Relaxed structures: P42/mnm MoO2(001) on Pm-3m Na3OCl(100)

4 cells of MoO2(001) on 5 of Na3OCl(100), with [010] along [012]; the film is strained by +0.9% and +0.9% in the plane and −0.5% along its normal. The learned potential PET-MAD placed the film on the substrate, for up to three pairs of terminations. DFT then relaxed up to 6 Å on each side of the interface, with the rest of the substrate held and the rest of the film rigid, and the same atoms of each slab alone.

The interface (25 Cl, 36 Mo, 75 Na and 97 O atoms), relaxed in r2SCAN+rVV10:
233
Lattice="4.4327 8.8654 0 -8.8654 4.4327 0 0 0 46.08" pbc="T T F"
Na -2.216 2.217 6.734
Na -6.649 6.65 6.734
Na -2.216 6.65 6.734
Na 2.217 6.65 6.734
Na -2.216 11.082 6.734
Cl -4.441 4.435 6.84
Cl -0.008 4.435 6.84
Cl -4.441 8.867 6.84
Cl -0.008 8.867 6.84
Cl 4.425 8.867 6.84
Na -4.434 2.222 8.926
O -2.217 2.218 8.911
Na -0.001 2.222 8.926
Na -6.661 4.434 8.931
Na -2.228 4.434 8.931
Na 2.204 4.435 8.931
O -6.65 6.651 8.911
Na -4.434 6.655 8.926
O -2.217 6.651 8.911
Na -0.001 6.655 8.926
O 2.216 6.651 8.911
Na -2.228 8.867 8.931
Na 2.204 8.867 8.931
Na -4.434 11.087 8.926
O -2.217 11.084 8.911
Cl -0.004 0.008 11.136
Na -2.222 2.21 11.131
Cl -4.436 4.44 11.136
Cl -0.004 4.44 11.136
Na -6.655 6.643 11.131
Na -2.222 6.643 11.131
Na 2.211 6.643 11.131
Cl -4.436 8.873 11.136
Cl -0.004 8.873 11.136
Na -2.222 11.075 11.131
Na -4.433 2.216 13.344
O -2.216 2.216 13.344
Na 0 2.216 13.344
Na -6.649 4.433 13.344
Na -2.216 4.433 13.344
Na 2.216 4.433 13.344
O -6.649 6.649 13.344
Na -4.433 6.649 13.344
O -2.216 6.649 13.344
Na 0 6.649 13.344
O 2.216 6.649 13.344
Na -2.216 8.865 13.344
Na 2.216 8.865 13.344
Na -4.433 11.082 13.344
O -2.216 11.082 13.344
Cl 0 0 15.56
Na -2.216 2.216 15.56
Cl -4.433 4.433 15.56
Cl 0 4.433 15.56
Na -6.649 6.649 15.56
Na -2.216 6.649 15.56
Na 2.216 6.649 15.56
Cl -4.433 8.865 15.56
Cl 0 8.865 15.56
Na -2.216 11.082 15.56
Na -4.433 2.216 17.776
O -2.216 2.216 17.776
Na 0 2.216 17.776
Na -6.649 4.433 17.776
Na -2.216 4.433 17.776
Na 2.216 4.433 17.776
O -6.649 6.649 17.776
Na -4.433 6.649 17.776
O -2.216 6.649 17.776
Na 0 6.649 17.776
O 2.216 6.649 17.776
Na -2.216 8.865 17.776
Na 2.216 8.865 17.776
Na -4.433 11.082 17.776
O -2.216 11.082 17.776
Cl 0 0 19.993
Na -2.216 2.216 19.993
Cl -4.433 4.433 19.993
Cl 0 4.433 19.993
Na -6.649 6.649 19.993
Na -2.216 6.649 19.993
Na 2.216 6.649 19.993
Cl -4.433 8.865 19.993
Cl 0 8.865 19.993
Na -2.216 11.082 19.993
Na -4.433 2.216 22.209
O -2.216 2.216 22.209
Na 0 2.216 22.209
Na -6.649 4.433 22.209
Na -2.216 4.433 22.209
Na 2.216 4.433 22.209
O -6.649 6.649 22.209
Na -4.433 6.649 22.209
O -2.216 6.649 22.209
Na 0 6.649 22.209
O 2.216 6.649 22.209
Na -2.216 8.865 22.209
Na 2.216 8.865 22.209
Na -4.433 11.082 22.209
O -2.216 11.082 22.209
Cl 0.093 4.457 24.236
Na -1.748 6.605 24.27
Cl -4.935 9.034 24.367
Cl 0.157 9.057 24.388
Na -2.011 2.612 24.528
Na -6.266 6.487 24.504
Na 1.917 6.655 24.487
Na -2.557 10.795 24.488
Cl -4.741 3.81 24.726
Cl -8.629 4.368 24.693
O -2.41 6.838 26.152
Na 2.546 9.097 26.348
Na -1.401 8.629 26.723
O -1.657 2.355 26.806
Na -3.461 5.126 26.791
O -5.868 6.22 26.813
Na -4.166 7.915 26.798
O -3.216 10.329 26.793
Na 0.561 1.968 26.928
Na -3.982 2.133 26.897
Na 1.98 4.768 26.918
O 1.459 7.075 26.853
Na -6.708 3.662 26.968
Na -0.573 5.99 27.002
Na -5.254 11.36 27.307
O 0.155 4.059 27.935
O -1.354 10.883 28.447
O -3.304 3.409 28.485
O -7.508 5.103 28.546
O -5.17 9.455 28.496
Mo -1.424 3.348 28.572
Mo -5.654 5.891 28.633
O -0.779 7.508 28.616
O 2.954 8.616 28.551
Mo -3.208 10.15 28.643
O -3.85 6.444 28.683
Mo 1.078 7.977 28.699
O -0.727 2.067 29.818
O -5.242 4.435 29.845
O -1.625 4.994 29.807
O 1.587 6.494 29.798
O 0.624 9.541 29.826
O -3.79 11.561 29.761
Mo -0.019 0.184 29.934
Mo -2.269 6.834 29.941
O -6.151 7.201 29.875
O -2.842 8.816 29.867
Mo -4.518 2.534 29.969
Mo 2.304 4.702 30.024
O 0.718 4.193 31.132
O -3.014 2.998 31.199
Mo -1.128 3.576 31.164
O -7.428 5.17 31.237
O -0.782 7.375 31.198
Mo 1.063 8.021 31.169
O 2.923 8.591 31.198
O -1.518 10.831 31.229
O -3.749 6.365 31.251
O -5.163 9.605 31.255
Mo -5.604 5.78 31.451
Mo -3.33 10.217 31.475
Mo -0.058 0.269 32.459
O -0.659 2.133 32.532
Mo -4.454 2.443 32.479
Mo 2.159 4.71 32.497
O -1.588 5.009 32.537
O 1.538 6.571 32.529
Mo -2.237 6.848 32.461
O 0.602 9.442 32.535
O -5.093 4.297 32.608
O -6.082 7.267 32.609
O -2.859 8.721 32.611
O -3.857 11.703 32.602
O -3.015 2.942 33.906
Mo -1.147 3.567 33.904
O 0.721 4.187 33.905
O -7.448 5.159 33.906
Mo -5.58 5.783 33.904
O -3.712 6.403 33.905
O -0.799 7.375 33.906
Mo 1.069 7.999 33.904
O 2.937 8.62 33.905
O -5.232 9.591 33.906
Mo -3.364 10.216 33.904
O -1.496 10.836 33.905
O -0.669 2.126 35.304
O -5.102 4.343 35.304
O -1.626 5.004 35.304
O 1.548 6.559 35.304
O -6.059 7.221 35.304
O -2.885 8.775 35.304
O 0.59 9.437 35.304
O -3.842 11.653 35.304
Mo -0.039 0.238 35.48
Mo -4.471 2.454 35.48
Mo 2.178 4.671 35.48
Mo -2.255 6.887 35.48
O -3.007 2.941 36.704
Mo -1.147 3.563 36.691
O 0.712 4.183 36.7
O -7.44 5.158 36.704
Mo -5.58 5.779 36.691
O -3.721 6.4 36.7
O -0.791 7.374 36.704
Mo 1.069 7.996 36.691
O 2.928 8.616 36.7
O -5.224 9.591 36.704
Mo -3.363 10.212 36.691
O -1.504 10.832 36.7
Mo -0.043 0.238 38.019
O -0.657 2.092 37.99
Mo -4.475 2.455 38.019
O -5.09 4.308 37.99
Mo 2.174 4.671 38.019
O -1.64 5.037 37.985
O 1.559 6.525 37.99
Mo -2.259 6.887 38.019
O -6.072 7.253 37.985
O -2.874 8.741 37.99
O 0.577 9.47 37.985
O -3.856 11.686 37.985
Mo -1.152 3.564 39.126
Mo -5.585 5.78 39.126
Mo 1.065 7.996 39.126
Mo -3.368 10.213 39.126
O -2.906 2.981 39.37
O 0.602 4.153 39.362
O -7.339 5.197 39.37
O -3.83 6.37 39.362
O -0.69 7.414 39.37
O 2.818 8.586 39.362
O -5.122 9.63 39.37
O -1.614 10.803 39.362

The strained slab of P42/mnm MoO2(001) alone (36 Mo and 72 O atoms), relaxed in r2SCAN+rVV10:
108
Lattice="4.4327 8.8654 0 -8.8654 4.4327 0 0 0 25.6" pbc="T T F"
O -0.783 3.686 6.745
O -3.312 2.845 7.853
O -7.358 5.185 8.144
O -3.82 6.347 8.135
O -0.712 7.411 8.144
O 2.816 8.605 8.135
Mo -1.647 3.4 8.166
O -5.145 9.621 8.17
O -1.617 10.798 8.172
Mo -5.587 5.769 8.303
Mo 1.055 8.006 8.303
Mo -3.37 10.213 8.343
O -0.746 2.202 9.292
O -1.645 4.898 9.292
O 1.539 6.49 9.393
O -6.109 7.272 9.394
Mo -0.038 0.242 9.456
Mo -4.549 2.432 9.497
O -5.12 4.308 9.462
Mo -2.254 6.891 9.457
O -2.871 8.733 9.476
O 0.552 9.454 9.462
O -3.858 11.697 9.476
Mo 2.311 4.719 9.582
O -2.983 2.954 10.726
O 0.71 4.185 10.722
O -3.729 6.396 10.748
O 2.918 8.618 10.749
O -7.448 5.185 10.753
Mo -5.583 5.782 10.833
O -0.784 7.355 10.752
Mo 1.066 7.997 10.833
O -5.201 9.603 10.813
Mo -3.329 10.227 10.846
O -1.508 10.833 10.795
Mo -1.121 3.575 10.983
Mo -0.035 0.224 11.994
Mo -4.452 2.465 12.023
Mo -2.262 6.907 11.995
O -0.645 2.088 12.131
O -5.086 4.325 12.105
Mo 2.166 4.67 12.059
O -1.632 5.049 12.131
O 1.551 6.535 12.111
O -6.072 7.242 12.111
O -2.865 8.751 12.12
O 0.591 9.46 12.106
O -3.843 11.685 12.12
O -3.013 2.943 13.452
Mo -1.145 3.567 13.45
O 0.723 4.187 13.45
O -7.445 5.159 13.452
Mo -5.577 5.783 13.45
O -3.709 6.404 13.45
O -0.796 7.375 13.452
Mo 1.072 8 13.45
O 2.94 8.62 13.45
O -5.229 9.592 13.452
Mo -3.361 10.216 13.45
O -1.493 10.836 13.45
O -0.666 2.127 14.85
O -5.099 4.343 14.85
O 1.55 6.56 14.85
O -2.883 8.776 14.85
O -1.623 5.005 14.85
O -6.056 7.221 14.85
O 0.593 9.437 14.85
O -3.84 11.654 14.85
Mo -0.036 0.238 15.026
Mo -4.469 2.455 15.026
Mo 2.18 4.671 15.026
Mo -2.252 6.888 15.026
O -3.005 2.942 16.25
Mo -1.144 3.564 16.236
O 0.715 4.184 16.246
O -7.437 5.158 16.25
Mo -5.577 5.78 16.236
O -3.718 6.4 16.246
O -0.788 7.375 16.25
Mo 1.072 7.996 16.236
O 2.931 8.617 16.246
O -5.221 9.591 16.25
Mo -3.361 10.213 16.236
O -1.502 10.833 16.246
O -0.655 2.092 17.536
O -5.087 4.309 17.536
O -1.637 5.037 17.531
O 1.562 6.525 17.536
O -6.07 7.253 17.531
O -2.871 8.742 17.536
O 0.579 9.47 17.531
O -3.853 11.686 17.531
Mo -0.04 0.239 17.565
Mo -4.473 2.455 17.565
Mo 2.176 4.671 17.565
Mo -2.256 6.888 17.565
Mo -1.149 3.564 18.671
Mo -5.582 5.781 18.671
Mo 1.067 7.997 18.671
Mo -3.366 10.213 18.671
O -2.903 2.982 18.916
O 0.605 4.154 18.907
O -7.336 5.198 18.916
O -3.828 6.37 18.907
O -0.687 7.414 18.916
O 2.821 8.586 18.907
O -5.12 9.631 18.916
O -1.612 10.803 18.907

The interface (25 Cl, 36 Mo, 75 Na and 97 O atoms), relaxed in r2SCAN+rVV10:
233
Lattice="4.4327 8.8654 0 -8.8654 4.4327 0 0 0 48" pbc="T T F"
Na -4.432 2.216 7.397
O -2.22 2.216 7.433
Na 0.001 2.216 7.397
Na -6.647 4.433 7.395
Na -2.214 4.433 7.395
O -6.653 6.649 7.433
Na -4.432 6.649 7.397
O -2.22 6.649 7.433
Na 0.001 6.649 7.397
O 2.213 6.649 7.433
Na -6.647 8.866 7.395
Na -2.214 8.866 7.395
Na 2.219 8.866 7.395
Na -4.432 11.082 7.397
O -2.22 11.081 7.433
Cl -0.008 0.006 9.595
Na -2.221 2.211 9.645
Cl -4.441 4.439 9.595
Cl -0.008 4.439 9.595
Na -6.654 6.644 9.645
Na -2.221 6.644 9.645
Na 2.211 6.644 9.645
Cl -4.441 8.871 9.595
Cl -0.008 8.871 9.595
Na -2.221 11.077 9.645
Na -4.433 2.216 11.864
O -2.216 2.216 11.864
Na 0 2.216 11.864
Na -6.649 4.433 11.864
Na -2.216 4.433 11.864
Na 2.216 4.433 11.864
O -6.649 6.649 11.864
Na -4.433 6.649 11.864
O -2.216 6.649 11.864
Na 0 6.649 11.864
O 2.216 6.649 11.864
Na -2.216 8.865 11.864
Na 2.216 8.865 11.864
Na -4.433 11.082 11.864
O -2.216 11.082 11.864
Cl 0 0 14.08
Na -2.216 2.216 14.08
Cl -4.433 4.433 14.08
Cl 0 4.433 14.08
Na -6.649 6.649 14.08
Na -2.216 6.649 14.08
Na 2.216 6.649 14.08
Cl -4.433 8.865 14.08
Cl 0 8.865 14.08
Na -2.216 11.082 14.08
Na -4.433 2.216 16.296
O -2.216 2.216 16.296
Na 0 2.216 16.296
Na -6.649 4.433 16.296
Na -2.216 4.433 16.296
Na 2.216 4.433 16.296
O -6.649 6.649 16.296
Na -4.433 6.649 16.296
O -2.216 6.649 16.296
Na 0 6.649 16.296
O 2.216 6.649 16.296
Na -2.216 8.865 16.296
Na 2.216 8.865 16.296
Na -4.433 11.082 16.296
O -2.216 11.082 16.296
Cl 0 0 18.512
Na -2.216 2.216 18.512
Cl -4.433 4.433 18.512
Cl 0 4.433 18.512
Na -6.649 6.649 18.512
Na -2.216 6.649 18.512
Na 2.216 6.649 18.512
Cl -4.433 8.865 18.512
Cl 0 8.865 18.512
Na -2.216 11.082 18.512
Na -4.433 2.216 20.729
O -2.216 2.216 20.729
Na 0 2.216 20.729
Na -6.649 4.433 20.729
Na -2.216 4.433 20.729
Na 2.216 4.433 20.729
O -6.649 6.649 20.729
Na -4.433 6.649 20.729
O -2.216 6.649 20.729
Na 0 6.649 20.729
O 2.216 6.649 20.729
Na -2.216 8.865 20.729
Na 2.216 8.865 20.729
Na -4.433 11.082 20.729
O -2.216 11.082 20.729
Na -2.298 2.039 22.949
Cl -4.507 4.399 22.93
Cl 0.075 4.437 22.892
Na -2.124 6.83 22.851
Cl -4.419 8.949 22.892
Cl 0 8.864 22.922
Cl -0.004 0.036 22.964
Na -6.736 6.624 22.958
Na 2.298 6.654 23.015
Na -2.24 11.154 23.033
Na -2.133 4.433 24.718
Na -4.462 6.833 24.797
O -2.27 6.627 24.957
Na 0.031 2.33 25.085
Na -0.04 6.705 25.098
O -2.194 2.26 25.167
O -6.621 6.678 25.22
Na -2.168 8.859 25.198
Na -6.681 4.459 25.34
O 2.205 6.705 25.319
Na 2.179 8.915 25.311
Na -4.427 2.265 25.381
Na 2.17 4.484 25.364
Na -4.457 10.973 25.399
O -2.246 11.113 25.357
Cl -0.253 4.647 26.986
Na -2.587 6.206 27.037
Cl -4.277 8.551 27.039
Cl -0.04 8.944 27.089
Na -1.862 2.574 27.375
Cl 0.258 0.682 27.498
Na -6.464 6.87 27.516
Na 1.604 6.706 27.571
Na -2.182 10.607 27.658
Cl -4.271 3.953 27.898
O 2.131 4.647 28.865
O -2.503 6.634 29.127
O -3.836 10.085 29.64
O 0.609 7.455 29.658
O -1.957 3.001 29.873
O -6.43 5.365 29.903
O -1.118 10.745 29.895
Mo -3.785 2.515 29.973
Mo -8.208 4.675 29.979
O 3.334 8.463 29.956
Mo -5.46 9.34 29.999
Mo -1.129 7.058 30.08
O -5.326 7.721 31.036
O 0.173 1.747 31.128
O -4.246 3.998 31.136
O -0.953 5.464 31.128
O 2.534 6.16 31.179
Mo 1.835 8.054 31.235
O -1.922 8.411 31.188
O 1.151 9.88 31.17
Mo -2.576 10.303 31.25
O -3.207 12.153 31.222
Mo -0.552 3.539 31.271
Mo -4.987 5.791 31.253
O 1.051 4.066 32.406
O -3.393 6.304 32.421
Mo -3.787 2.489 32.532
O -1.905 3.103 32.515
Mo -8.222 4.712 32.536
O -6.343 5.361 32.511
O 0.321 7.525 32.48
O 3.262 8.549 32.525
O -4.106 9.764 32.468
O -1.164 10.77 32.531
Mo -1.58 6.917 32.619
Mo -5.999 9.135 32.598
O 0.209 1.742 33.849
Mo -0.414 3.597 33.775
O -4.225 3.954 33.836
Mo -4.85 5.819 33.771
O 2.377 6.158 33.839
O -5.481 7.668 33.848
Mo 1.77 8.042 33.755
O 1.152 9.904 33.834
Mo -2.658 10.264 33.765
O -3.278 12.126 33.845
O -1.059 5.446 33.854
O -2.054 8.386 33.85
Mo -3.748 2.496 35.185
O -1.88 3.117 35.185
O 1.033 4.088 35.186
Mo -8.181 4.713 35.185
O -6.313 5.333 35.185
O -3.4 6.305 35.186
Mo -1.532 6.929 35.185
O 0.336 7.549 35.185
O 3.249 8.521 35.186
Mo -5.965 9.145 35.185
O -4.097 9.766 35.185
O -1.184 10.737 35.186
O 0.206 1.718 36.585
O -4.227 3.934 36.585
O -1.053 5.489 36.584
O 2.422 6.15 36.585
O -5.486 7.705 36.584
O -2.01 8.367 36.585
O 1.163 9.922 36.584
O -3.27 12.138 36.584
Mo -0.423 3.6 36.76
Mo -4.856 5.817 36.76
Mo 1.793 8.033 36.76
Mo -2.64 10.249 36.76
Mo -3.748 2.493 37.971
O -1.889 3.113 37.98
O 1.041 4.087 37.984
Mo -8.181 4.709 37.971
O -6.322 5.329 37.98
O -3.392 6.304 37.984
Mo -1.532 6.926 37.971
O 0.327 7.546 37.98
O 3.257 8.52 37.984
Mo -5.964 9.142 37.971
O -4.105 9.762 37.98
O -1.175 10.736 37.984
O 0.192 1.75 39.265
Mo -0.427 3.601 39.299
O -4.24 3.966 39.265
O -1.042 5.454 39.27
Mo -4.86 5.817 39.299
O 2.409 6.183 39.265
O -5.475 7.671 39.27
Mo 1.789 8.034 39.299
O -2.024 8.399 39.265
O 1.175 9.887 39.27
Mo -2.644 10.25 39.299
O -3.258 12.104 39.27
Mo -3.753 2.493 40.406
Mo -8.185 4.71 40.406
Mo -1.536 6.926 40.406
Mo -5.969 9.143 40.406
O -1.999 3.083 40.642
O -6.431 5.299 40.642
O 0.218 7.516 40.642
O -4.215 9.732 40.642
O 1.142 4.127 40.65
O -3.29 6.343 40.65
O 3.359 8.56 40.65
O -1.074 10.776 40.65
